Relaxed structures: amorphous SiO2/HfO2 with an oxide layer of 75% W and 25% Th

Each slab has the added oxide between SiO2 below and HfO2 above. Learned potentials melted, quenched and relaxed it. DFT then relaxed only its middle, for up to 12 steps.

A slab (Hf24O118Si24Th2W6), relaxed in r2SCAN:
174
Lattice="10.5 0 0 0 10.5 0 0 0 31" pbc="T T F"
O 3.003 5.303 5.441
O 2.218 7.992 5.474
O 0.328 6.162 5.674
O 0.389 10.054 5.711
O 3.007 0.001 6.004
O 3.948 2.685 5.995
Si 1.937 6.441 5.979
O 8.006 0.011 6.132
O 5.602 4.932 6.221
O 9.13 8.247 6.2
Si 1.809 9.397 6.237
Si 4.059 4.326 6.287
O 8.254 5.712 6.439
Si 9.46 9.825 6.495
Si 9.542 6.713 6.552
Si 3.913 1.186 6.714
O 5.473 0.71 6.87
Si 6.841 5.403 7.218
Si 6.946 0.243 7.375
O 2.064 6.485 7.604
O 3.537 4.511 7.768
O 1.465 8.93 7.799
O 6.519 6.773 8.042
O 9.767 10.467 7.985
O 10.076 6.903 8.079
O 3.166 1.264 8.159
O 6.835 9.361 8.246
O 7.665 1.368 8.327
O 7.048 4.171 8.274
Si 1.074 7.456 8.44
Si 9.141 1.09 9.001
O 3.617 9.008 9.004
Si 6.793 7.977 9.101
O 10.055 2.446 9.237
Si 3.237 0.084 9.342
Si 3.434 4.635 9.352
O 1.967 3.985 9.654
O 4.763 3.793 9.846
Si 6.395 4.006 9.774
O 3.633 6.178 9.909
O 1.579 7.58 9.956
O 1.798 0.142 10.118
Si 3.234 7.787 10.092
O 8.101 7.966 10.059
Si 0.608 3.296 10.245
O 5.582 7.703 10.262
O 8.923 0.305 10.363
O 7.235 2.851 10.542
O 4.328 0.377 10.557
O 6.669 5.396 10.556
O 10.31 4.471 11
O 1.178 2.313 11.401
Si 5.849 6.479 11.451
O 3.452 8.537 11.547
Si 1.435 0.748 11.578
Si 8.265 7.813 11.685
Si 9.081 0.184 11.943
O 9.375 6.683 11.926
Si 3.967 10.05 11.921
Si 7.508 2.81 12.155
O 0.158 0.106 12.278
Si 9.572 5.12 12.289
O 6.912 7.272 12.385
O 8.518 9.247 12.388
O 4.882 5.713 12.487
O 2.705 0.424 12.588
O 8.372 1.489 12.579
O 8.272 4.19 12.575
O 6.076 2.812 12.846
O 5.121 10.044 13.05
O 10.322 5.188 13.717
Hf 5.232 4.203 13.918
O 0.92 2.966 14.335
O 3.719 3.136 14.374
O 3.755 8.337 14.361
Si 4.954 9.451 14.556
O 2.189 5.603 14.754
O 0.839 10.054 14.776
Th 2.404 1.601 15.098
O 6.315 8.777 15.121
W 0.383 4.435 15.349
W 3.355 6.798 15.335
O 6.523 4.015 15.413
O 4.918 5.916 15.447
O 4.364 0.067 15.57
O 9.38 3.731 15.943
O 9.032 8.668 16.005
W 10.344 10.015 16.224
O 0.199 6.057 16.333
O 9.011 0.755 16.382
O 7.889 6.633 16.727
O 1.363 3.609 16.845
O 2.902 7.33 16.877
W 6.997 8.387 16.87
O 0.94 0.927 16.96
O 3.709 2.019 17.016
Hf 6.357 5.097 16.977
O 6.13 10.028 17.396
O 5.713 7.389 17.499
Hf 9.745 7.19 17.559
O 0.511 8.913 17.629
W 4.56 0.546 17.673
Th 9.743 2.341 17.845
O 4.78 4.411 17.84
O 7.822 4.119 18.154
O 3.267 10.052 18.326
Hf 2.985 3.817 18.434
O 8.158 8.643 18.353
O 2.272 5.573 18.885
O 5.208 1.439 19.053
O 7.788 0.998 19.173
O 9.543 6.096 19.23
O 2.094 2.11 19.343
O 10.276 0.613 19.472
Hf 1.561 9.777 19.655
O 6.85 6.086 19.751
O 9.509 3.336 19.977
W 7.919 4.605 19.962
Hf 8.609 9.819 19.986
O 10.438 8.66 20.141
O 2.554 8.19 20.227
O 3.65 3.996 20.419
O 6.441 9.56 20.5
Hf 2.949 6.26 20.617
O 6.859 3.366 20.66
Hf 6.496 1.24 20.779
Hf 10.028 6.912 21.063
Hf 6.412 7.64 21.146
Hf 10.4 1.917 21.188
Hf 2.995 2.288 21.162
O 8.344 8.078 21.298
O 1.46 0.43 21.421
O 4.814 6.426 21.447
O 4.656 0.983 21.547
O 8.443 0.665 21.607
O 8.579 5.428 21.552
O 1.231 5.941 21.562
O 1.287 3.088 21.776
O 3.07 1.788 23.233
O 6.567 1.788 23.229
O 10.068 1.79 23.23
O 3.07 7.035 23.216
O 6.574 7.039 23.215
O 10.077 7.036 23.214
O 3.073 4.506 23.416
O 6.572 4.509 23.408
O 10.072 4.508 23.414
O 3.071 9.761 23.42
O 6.57 9.762 23.424
O 10.073 9.762 23.418
Hf 1.322 0.377 23.712
Hf 4.821 0.378 23.716
Hf 8.322 0.378 23.713
Hf 1.323 5.623 23.696
Hf 4.822 5.625 23.695
Hf 8.322 5.626 23.694
Hf 3.072 3.041 24.814
Hf 6.571 3.044 24.81
Hf 10.07 3.042 24.812
Hf 3.071 8.284 24.804
Hf 6.572 8.286 24.806
Hf 10.074 8.285 24.802
O 1.317 1.743 25.187
O 4.823 1.746 25.19
O 8.319 1.748 25.186
O 1.322 4.186 25.23
O 4.823 4.19 25.23
O 8.319 4.192 25.228
O 1.321 6.987 25.172
O 4.825 6.992 25.168
O 8.324 6.993 25.168
O 1.322 9.43 25.234
O 4.818 9.433 25.239
O 8.325 9.434 25.234

A slab (Hf24O118Si24Th2W6), relaxed in r2SCAN:
174
Lattice="10.5 0 0 0 10.5 0 0 0 30" pbc="T T F"
O 2.867 2.865 5.128
O 5.545 3.432 5.095
O 0.218 3.483 5.09
O 0.972 0.906 5.227
O 7.656 1.917 5.164
O 0.403 8.743 5.284
O 8.999 10.304 5.283
O 10.279 6.094 5.401
O 8.203 4.44 5.5
Si 1.363 2.436 5.617
Si 7.058 3.302 5.712
O 2.228 7.192 5.813
Si 0.024 10.211 5.805
Si 9.795 4.607 5.851
Si 7.805 0.562 6.028
Si 4.264 2.882 5.974
Si 0.621 7.326 6.024
O 6.435 10.212 6.024
O 4.045 9.175 6.274
O 4.459 1.349 6.503
Si 3.308 7.849 6.822
Si 5.028 10.358 6.807
O 4.31 6.599 7.112
O 1.403 2.57 7.239
O 4.238 3.925 7.232
O 6.815 3.069 7.283
O 0.079 10.281 7.442
O 10.083 4.404 7.462
O 8.265 0.832 7.574
O 2.075 5.135 7.644
O 0.199 7.421 7.608
Si 3.682 5.298 7.865
Si 1.043 3.939 8.038
O 2.537 8.238 8.211
O 5.268 10.115 8.386
Si 9.358 0.05 8.495
Si 6.843 3.187 8.859
Si 1.12 7.876 8.864
O 8.699 9.2 9.177
O 8.37 3.122 9.398
O 3.945 5.705 9.399
O 5.944 1.982 9.462
O 6.11 4.465 9.508
O 1.094 3.778 9.627
O 9.934 0.841 9.792
O 1.077 9.183 9.928
Si 5.153 9.427 9.874
O 6.361 8.351 10.011
O 1.619 6.932 10.14
O 3.662 3.387 10.295
Si 4.709 4.643 10.324
O 3.772 8.757 10.387
Si 7.908 8.564 10.472
O 1.796 1.629 10.838
Si 2.122 3.227 10.787
Si 2.258 8.349 10.78
O 8.509 7.125 10.938
O 5.443 0.054 11.007
Si 5.975 1.555 11.011
Si 8.565 3.03 11.008
Si 0.277 1.154 11.159
O 7.497 1.901 11.493
O 9.977 2.551 11.634
O 8.259 4.496 11.552
O 7.964 9.587 11.741
O 5.042 5.119 11.793
Si 8.405 6.001 12.126
O 5.116 2.357 12.165
O 1.84 3.945 12.201
O 2.14 8.439 12.371
O 0.369 0.206 12.463
O 7.028 6.235 12.964
O 9.695 5.956 13.076
O 4.034 6.946 13.336
Si 7.628 9.904 13.301
O 6.522 0.623 13.571
W 5.319 5.78 13.574
W 5.797 2.273 13.921
Th 0.46 4.322 13.881
O 6.848 8.671 13.96
W 2.138 7.835 14.118
O 8.935 10.319 14.102
O 4.736 4.156 14.226
O 7.207 3.179 14.255
W 0.285 0.376 14.439
O 10.499 2.118 14.402
O 1.793 6.131 14.442
O 0.603 8.654 14.545
O 2.084 0.416 14.784
O 3.307 8.556 15.217
O 4.687 1.824 15.28
O 5.766 6.37 15.282
Hf 6.462 8.202 15.787
O 9.664 4.293 16.013
O 1.753 3.889 16.142
O 10.351 0.024 16.209
Hf 3.614 0.095 16.275
O 8.293 8.054 16.389
O 5.404 9.735 16.365
Th 4.216 3.863 16.884
Hf 10.051 8.688 16.945
O 3.597 6.25 17.029
O 1.144 7.491 17.029
O 6.308 3.55 17.062
W 0.329 4.012 17.308
O 3.457 1.583 17.582
O 2.604 9.489 17.574
W 2.838 7.617 17.906
O 10.304 2.627 18.292
O 0.075 5.404 18.387
O 2.872 3.758 18.71
O 4.48 8.231 18.729
O 9.485 8.886 18.779
Hf 7.042 3.356 18.875
O 5.419 2.002 19.264
O 5.26 4.881 19.273
O 2.283 6.909 19.423
O 8.069 1.737 19.549
O 8.033 5.01 19.547
Hf 3.286 1.863 19.644
O 1.457 1.287 19.981
Hf 3.166 5.07 20.277
Hf 10.058 1.64 20.357
Hf 9.991 5.203 20.434
O 6.825 9.898 20.439
O 6.849 7.414 20.471
Hf 5.178 8.649 20.526
Hf 8.526 8.703 20.454
O 1.34 4.679 20.56
Hf 6.33 5.436 20.812
O 4.341 0.112 20.924
Hf 6.322 1.359 20.862
O 6.669 3.411 21.028
O 3.755 3.307 21.114
O 9.525 3.384 21.147
O 4.351 6.731 21.117
O 9.395 6.978 21.121
O 9.356 10.426 21.139
O 0.151 1.665 22.747
O 5.4 1.665 22.746
O 0.153 5.166 22.749
O 5.403 5.167 22.748
O 0.152 8.665 22.747
O 5.402 8.665 22.748
O 2.873 1.663 22.942
O 8.124 1.663 22.941
O 2.873 5.162 22.943
O 8.125 5.162 22.943
O 2.874 8.661 22.943
O 8.124 8.662 22.943
Hf 3.987 3.412 23.231
Hf 9.239 3.412 23.231
Hf 3.989 6.912 23.232
Hf 9.238 6.913 23.231
Hf 3.987 10.412 23.23
Hf 9.238 10.412 23.23
Hf 1.402 1.661 24.331
Hf 6.651 1.661 24.331
Hf 1.402 5.161 24.334
Hf 6.652 5.161 24.333
Hf 1.402 8.659 24.333
Hf 6.652 8.66 24.331
O 0.106 3.415 24.705
O 5.356 3.415 24.703
O 0.105 6.916 24.707
O 5.355 6.915 24.706
O 0.106 10.415 24.704
O 5.355 10.416 24.704
O 2.548 3.411 24.757
O 7.798 3.411 24.756
O 2.547 6.909 24.756
O 7.797 6.91 24.755
O 2.547 10.411 24.753
O 7.797 10.41 24.754

A slab (Hf24O118Si24Th2W6), relaxed in r2SCAN:
174
Lattice="10.5 0 0 0 10.5 0 0 0 30" pbc="T T F"
O 1.528 5.65 5.055
O 10.086 7.745 5.154
O 7.409 8.107 5.242
O 4.692 8.739 5.196
O 2.846 0.21 5.303
O 0.362 1.265 5.33
O 2.357 2.89 5.256
O 3.949 4.829 5.68
Si 0.961 7.053 5.736
O 2.122 8.178 5.675
O 8.904 10.155 5.724
Si 1.901 1.433 5.818
Si 2.369 4.428 5.81
Si 8.849 8.543 5.875
Si 3.306 9.261 5.902
O 8.444 2.309 5.955
O 6.804 4.389 5.968
Si 5.981 8.136 6.006
Si 9.491 1.085 6.176
Si 5.364 5.053 6.449
O 5.612 6.641 6.489
Si 8.04 3.655 6.779
O 9.398 4.539 7.031
O 1.598 4.3 7.265
O 0.579 6.617 7.253
O 6.166 9.104 7.314
O 8.875 8.168 7.449
O 1.927 1.31 7.451
O 3.611 9.394 7.502
O 9.86 1.13 7.763
Si 0.256 5.11 7.769
O 5.057 4.369 7.88
O 7.438 3.297 8.256
Si 4.966 9.235 8.393
Si 0.757 1.27 8.567
Si 5.983 3.571 8.973
Si 8.955 8.601 9.035
O 4.822 7.73 9.105
O 5.088 2.224 9.2
O 0.475 2.605 9.437
O 0.196 5.17 9.35
O 0.023 8.475 9.436
O 8.372 10.104 9.409
O 1.284 0.171 9.607
O 5.111 10.198 9.599
O 8.219 7.64 10.157
O 2.561 8.355 10.181
Si 0.151 3.887 10.342
Si 3.841 7.411 10.323
Si 1.194 9.213 10.254
Si 5.118 1.109 10.361
O 6.296 4.154 10.426
O 3.258 5.846 10.389
Si 8.12 0.337 10.871
O 6.63 1.086 11.016
O 1.511 3.98 11.284
O 9.415 4.155 11.272
O 8.998 1.548 11.384
O 3.976 1.14 11.455
Si 2.762 4.849 11.498
O 4.594 7.542 11.747
Si 8.317 8.016 11.757
O 0.901 9.365 11.827
O 8.217 9.616 11.927
Th 7.609 3.293 12.123
O 9.693 7.506 12.459
O 7.086 7.453 12.603
O 3.408 4.635 12.893
O 5.834 5.341 12.898
Si 5.62 6.943 12.863
Si 0.384 8.441 13.053
O 5.351 2.837 13.177
O 1.674 7.465 13.497
Th 3.772 1.036 13.721
Si 4.867 4.276 13.674
O 1.494 1.031 13.8
O 8.185 4.075 14.124
O 4.811 7.281 14.245
O 5.762 10.477 14.244
O 10.479 9.366 14.28
W 3.063 7.743 14.728
O 0.418 5.129 14.762
W 0.08 0.735 14.926
O 10.136 2.529 14.899
O 3.139 9.472 14.86
O 8.637 0.472 15.234
O 4.644 4.492 15.194
O 7.509 8.607 15.319
W 9.556 4.307 15.393
W 6.855 0.288 15.658
O 3.916 1.971 15.671
O 8.606 6.019 15.914
O 6.458 1.959 15.996
O 2.699 7.172 16.273
O 0.782 0.516 16.445
W 8.206 7.631 16.604
W 4.651 3.269 16.823
O 9.737 3.961 17.136
O 6.265 10.028 17.145
O 6.123 4.258 17.242
O 3.134 4.08 17.28
O 9.597 8.52 17.276
O 7.063 7.603 17.951
O 4.812 2.458 18.49
O 8.081 2.628 19.006
O 1.033 2.759 19.039
O 4.452 7.941 19.029
O 1.175 0.002 19.116
O 8.099 5.21 19.094
O 1.004 5.267 19.079
O 1.194 8.011 19.081
O 8.114 10.148 19.148
O 4.466 10.433 19.117
Hf 6.144 9.23 19.18
Hf 10.04 9.295 19.24
Hf 6.442 3.945 19.284
Hf 9.795 3.862 19.293
Hf 2.637 4.061 19.308
O 4.56 4.999 19.336
Hf 2.834 9.129 19.553
O 9.617 7.715 20.425
Hf 8.072 1.239 20.523
Hf 4.596 1.311 20.579
Hf 1.093 1.391 20.575
O 2.95 2.498 20.619
Hf 1.032 6.594 20.57
Hf 4.59 6.56 20.569
O 6.445 7.704 20.555
O 6.264 2.445 20.714
Hf 8.046 6.459 20.653
O 9.791 2.432 20.805
O 2.705 5.23 21.026
O 9.827 5.189 21.044
O 2.837 7.712 20.969
O 6.282 10.411 20.973
O 9.89 10.434 21.004
O 6.376 5.176 21.056
O 2.824 10.472 21.101
O 1.067 1.095 22.703
O 4.568 1.093 22.705
O 8.071 1.096 22.705
O 1.071 6.343 22.703
O 4.569 6.343 22.7
O 8.069 6.345 22.703
O 1.073 3.817 22.899
O 4.571 3.816 22.9
O 8.071 3.818 22.898
O 1.075 9.068 22.901
O 4.571 9.067 22.901
O 8.071 9.069 22.899
Hf 2.822 4.931 23.187
Hf 6.321 4.932 23.186
Hf 9.822 4.932 23.185
Hf 2.824 10.182 23.19
Hf 6.322 10.182 23.19
Hf 9.823 10.182 23.188
Hf 1.072 2.345 24.288
Hf 4.572 2.346 24.29
Hf 8.072 2.346 24.288
Hf 1.073 7.595 24.287
Hf 4.571 7.594 24.287
Hf 8.07 7.596 24.287
O 9.822 1.05 24.66
O 2.819 1.054 24.66
O 6.321 1.053 24.66
O 2.822 3.495 24.717
O 6.322 3.494 24.714
O 9.822 3.491 24.71
O 2.824 6.303 24.657
O 6.32 6.302 24.657
O 9.82 6.3 24.657
O 2.822 8.744 24.719
O 6.321 8.743 24.715
O 9.822 8.74 24.711

A slab (Hf24O118Si24Th2W6), relaxed in r2SCAN:
174
Lattice="10.5 0 0 0 10.5 0 0 0 31" pbc="T T F"
O 2.196 9.582 5.448
O 3.457 1.497 5.588
O 4.907 9.695 5.607
O 2.229 6.995 5.733
O 3.56 4.339 5.831
O 10.252 8.343 5.964
Si 3.481 10.419 6.019
Si 1.383 8.343 6.167
O 7.583 8.795 6.218
Si 3.714 2.834 6.518
Si 2.72 5.62 6.497
O 10.402 2.577 6.728
Si 6.082 9.27 6.683
O 9.355 0.16 6.804
O 1.267 4.969 6.818
Si 9.071 9.065 6.875
O 5.261 2.635 7.038
O 6.335 0.138 7.499
Si 0.986 3.529 7.492
O 5.471 8.047 7.547
Si 9.438 1.567 7.584
O 2.467 2.821 7.614
O 7.912 2.169 7.737
O 3.667 6.087 7.744
O 3.37 10.364 7.659
O 1.453 8.596 7.773
Si 6.341 1.71 7.854
O 9.073 8.654 8.463
Si 4.519 7.212 8.556
Si 2.511 9.425 8.677
O 0.241 3.894 8.865
O 10.253 1.353 8.978
O 9.43 6.233 9.204
O 3.45 8.221 9.267
O 5.805 1.621 9.418
O 5.522 6.466 9.569
Si 9.179 7.747 9.779
O 1.693 10.264 9.78
Si 10.012 4.877 9.912
Si 0.827 1.107 10.129
O 1.996 2.229 10.351
O 7.72 7.768 10.514
O 8.748 4.137 10.619
O 10.378 8.327 10.742
Si 5.37 0.924 10.812
O 4.427 10.082 10.81
Si 6.376 6.921 10.883
O 0.555 5.269 11.097
O 10.481 1.08 11.508
O 4.392 1.982 11.623
Si 2.833 2.452 11.714
O 6.834 5.628 11.719
O 5.279 7.783 11.699
O 2.526 8.33 11.652
Si 4.068 8.834 11.811
O 6.54 0.72 11.883
Si 8.045 4.591 12.029
Si 0.925 8.426 12.018
O 2.996 4.014 12.068
Si 0.271 5.61 12.675
O 7.444 3.34 12.807
O 2.099 1.6 12.908
O 9.204 5.289 12.937
O 0.54 7.173 12.93
Si 0.623 0.841 12.996
O 0.81 9.724 12.993
O 4.152 9.245 13.425
Th 6.187 1.91 13.696
O 1.278 4.852 13.666
O 3.816 6.276 13.816
W 3.197 4.638 13.858
O 4.732 3.609 13.964
O 10.278 1.398 14.237
O 7.973 8.873 14.164
W 3.742 8.337 15.028
O 7.755 1.543 15.241
O 2.215 7.395 15.334
O 2.733 3.973 15.502
O 10.18 7.598 15.613
W 8.443 8.218 15.675
O 7.573 6.691 15.832
O 5.126 7.756 15.817
W 9.391 1.262 16.011
O 3.358 9.736 16.072
O 9.86 10.078 16.1
Si 1.002 7.094 16.405
O 3.896 1.915 16.6
O 0.821 5.53 16.63
O 10.424 2.492 16.821
O 4.478 5.254 16.839
O 8.219 4.059 17.031
O 7.602 9.13 17.029
W 3.669 3.675 17.188
Hf 9.999 4.538 17.681
O 1.43 7.903 17.702
Hf 3.896 0.235 17.849
O 8.418 0.981 17.759
Th 6.765 5.435 17.822
O 5.779 0.086 17.945
Si 7.374 10.296 18.197
O 5.192 3.427 18.273
O 2.269 3.701 18.299
O 8.991 6.245 18.258
O 3.251 9.437 19.322
O 3.574 1.551 19.362
O 7.63 9.333 19.506
O 10.313 3.846 19.583
O 7.228 3.865 19.746
Hf 1.719 7.947 19.663
O 0.079 1.343 19.837
O 6.974 6.543 19.829
O 10.454 9.034 19.77
O 7.053 1.27 19.859
O 3.308 6.583 19.93
Hf 8.895 7.495 20.024
Hf 1.773 2.437 20.104
O 0.336 6.528 20.058
Hf 8.79 2.331 20.198
Hf 5.416 2.513 20.152
O 3.598 3.926 20.572
Hf 3.648 10.068 21.311
Hf 7.021 10.175 21.345
Hf 0.092 10.3 21.306
O 1.98 0.829 21.367
O 5.178 0.877 21.371
Hf 0.072 5.014 21.397
Hf 7.054 5.112 21.379
W 3.538 5.527 21.386
O 8.837 6.124 21.543
O 8.818 0.852 21.588
O 1.887 8.795 21.647
O 1.392 3.413 21.74
O 5.36 8.92 21.747
O 5.746 3.47 21.82
O 8.864 3.589 21.783
O 5.205 6.049 21.818
O 8.742 8.793 21.755
O 1.9 5.957 22.025
O 0.088 4.711 23.446
O 3.587 4.71 23.447
O 7.089 4.712 23.446
O 0.088 9.959 23.428
O 3.584 9.958 23.427
O 7.086 9.959 23.43
O 0.089 2.188 23.637
O 3.592 2.185 23.636
O 7.091 2.187 23.638
O 0.088 7.433 23.629
O 3.589 7.433 23.631
O 7.088 7.433 23.629
Hf 1.841 3.302 23.932
Hf 5.34 3.302 23.933
Hf 8.839 3.303 23.932
Hf 5.339 8.55 23.912
Hf 8.839 8.549 23.913
Hf 1.839 8.55 23.912
Hf 0.09 0.713 25.015
Hf 3.59 0.711 25.015
Hf 7.091 0.713 25.017
Hf 0.088 5.969 25.025
Hf 3.588 5.97 25.026
Hf 7.088 5.969 25.027
O 1.837 4.677 25.401
O 5.338 4.678 25.401
O 8.837 4.677 25.401
O 1.838 7.119 25.446
O 5.338 7.12 25.448
O 8.838 7.119 25.447
O 1.84 9.924 25.381
O 5.337 9.924 25.379
O 8.842 9.922 25.38
O 1.84 1.863 25.452
O 5.342 1.862 25.454
O 8.84 1.862 25.454

A slab (Hf24O118Si24Th2W6), relaxed in r2SCAN:
174
Lattice="10.5 0 0 0 10.5 0 0 0 31" pbc="T T F"
O 2.8 1.732 5.374
O 3.78 4.45 5.467
O 2.109 9.531 5.607
O 5.702 6.305 5.722
O 2.849 6.98 5.799
Si 4.111 5.93 6.118
Si 3.501 2.99 6.157
O 8.087 7.658 6.193
Si 2.239 0.499 6.305
Si 1.842 8.138 6.448
O 0.204 7.961 6.505
O 4.866 2.257 6.647
O 8.111 5.045 6.595
Si 7.133 6.383 6.595
O 0.777 1.049 6.732
O 9.102 10.183 6.71
O 8.94 2.442 7.02
Si 9.228 8.556 6.962
Si 9.775 1.052 7.319
O 2.535 3.349 7.421
O 3.264 0.193 7.586
Si 8.142 3.76 7.62
O 4.159 5.885 7.742
O 6.579 3.515 7.898
O 2.259 8.384 8.017
Si 5.511 2.351 8.121
O 6.653 6.576 8.137
O 4.837 8.443 8.151
Si 3.508 9.333 8.48
Si 5.133 6.892 8.585
O 8.918 8.432 8.553
O 6.283 1.079 8.767
O 9.939 0.973 8.939
Si 2.794 3.078 8.99
O 8.663 4.085 9.131
O 4.367 2.756 9.19
Si 9.373 9.857 9.453
O 2.419 4.425 9.869
O 1.904 2.115 9.981
O 3.21 9.699 10.027
Si 6.844 0.788 10.246
O 4.883 6.484 10.17
O 10.091 6.358 10.267
O 8.055 10.251 10.256
Si 9.414 4.872 10.36
O 10.45 9.128 10.358
O 0.023 3.812 10.824
O 7.257 2.228 10.851
Si 1.562 3.457 10.902
O 5.731 0.003 11.079
Si 0.189 7.688 11.091
O 1.816 7.872 11.295
O 8.268 4.681 11.521
Si 2.473 9.387 11.474
O 5.247 4.229 11.745
Si 4.792 5.809 11.671
Si 7.917 3.172 11.968
O 1.512 10.345 12.323
O 2.11 3.548 12.409
Si 5.061 0.068 12.529
O 3.4 5.833 12.503
O 9.885 7.699 12.493
O 3.811 9.517 12.509
O 5.804 6.777 12.567
O 9.163 2.365 12.654
O 4.858 1.653 12.797
Si 5.329 3.204 13.045
O 0.883 5.765 13.126
O 6.961 3.153 13.297
Si 2.251 4.951 13.258
O 6.01 9.805 13.645
Si 0.128 7.053 13.821
W 5.774 7.943 14.027
O 4.636 3.851 14.297
O 1.188 8.145 14.346
W 8.972 2.288 14.519
Th 1.659 10.231 14.652
O 10.489 1.497 14.774
O 2.905 1.715 14.772
O 2.352 4.529 14.841
O 4.277 7.725 14.801
O 9.641 6.579 14.95
O 9.121 3.849 15.183
O 6.965 7.492 15.178
O 7.67 1.256 15.362
W 3.371 3.187 15.702
O 5.062 1.981 16.012
O 2.803 9.332 16.537
O 0.267 10.203 16.525
W 6.358 0.999 16.751
O 6.883 4.81 16.839
Th 8.824 5.971 16.923
O 2.146 2.806 17.013
O 4.191 4.188 17.147
O 5.318 10.063 17.054
O 7.655 9.95 17.443
O 9.426 8.191 17.641
O 4.619 7.136 17.658
W 9.603 9.973 17.846
O 9.439 4.143 17.942
W 3.245 8.319 17.919
O 9.198 1.326 18.087
O 6.635 2.04 18.139
Hf 5.709 5.309 18.213
O 7.146 7.025 18.323
O 1.798 7.563 18.577
Hf 6.192 8.832 18.612
Hf 3.047 3.291 18.815
O 3.935 1.601 19.082
Hf 8.534 2.888 19.086
O 4.066 9.22 19.191
O 10.365 9.935 19.482
O 9.859 6.28 19.571
O 4.804 4.048 19.698
O 7.205 4.871 19.666
O 2.647 5.261 19.669
O 6.591 10.402 19.808
Hf 1.141 6.472 20.338
Hf 8.097 6.685 20.392
Hf 5.335 1.524 20.498
O 6.366 7.938 20.491
O 9.828 2.92 20.607
O 7.131 2.477 20.683
O 2.221 2.942 20.756
O 1.153 8.116 21.348
O 8.748 8.322 21.362
Hf 3.472 4.468 21.523
Hf 10.379 9.614 21.527
Hf 6.554 4.175 21.584
Hf 6.988 9.547 21.628
Hf 0.615 2.749 21.928
O 4.862 2.932 21.918
O 5.288 0.206 21.997
O 1.061 0.76 21.988
O 1.53 5.246 22.004
O 8.176 5.492 21.985
O 5.078 5.577 22.002
O 8.584 0.238 22.057
O 3.277 4.254 23.679
O 6.777 4.253 23.681
O 10.277 4.255 23.683
O 3.278 9.503 23.68
O 6.777 9.504 23.681
O 10.276 9.505 23.679
O 3.278 1.53 23.875
O 6.778 1.531 23.877
O 10.277 1.532 23.877
O 3.278 6.781 23.877
O 6.779 6.78 23.877
O 10.279 6.783 23.873
Hf 1.526 0.419 24.162
Hf 5.028 0.418 24.164
Hf 8.526 0.419 24.164
Hf 1.527 5.669 24.165
Hf 5.027 5.669 24.165
Hf 8.528 5.668 24.164
Hf 3.278 3.004 25.263
Hf 6.777 3.006 25.265
Hf 10.278 3.004 25.265
Hf 3.278 8.254 25.264
Hf 6.779 8.253 25.264
Hf 10.278 8.253 25.263
O 1.53 4.299 25.637
O 5.024 4.299 25.638
O 8.524 4.3 25.639
O 1.526 9.549 25.635
O 5.027 9.548 25.637
O 8.526 9.549 25.637
O 1.527 1.858 25.687
O 5.027 1.858 25.689
O 8.528 1.86 25.689
O 1.526 7.108 25.689
O 5.028 7.108 25.689
O 8.53 7.108 25.689
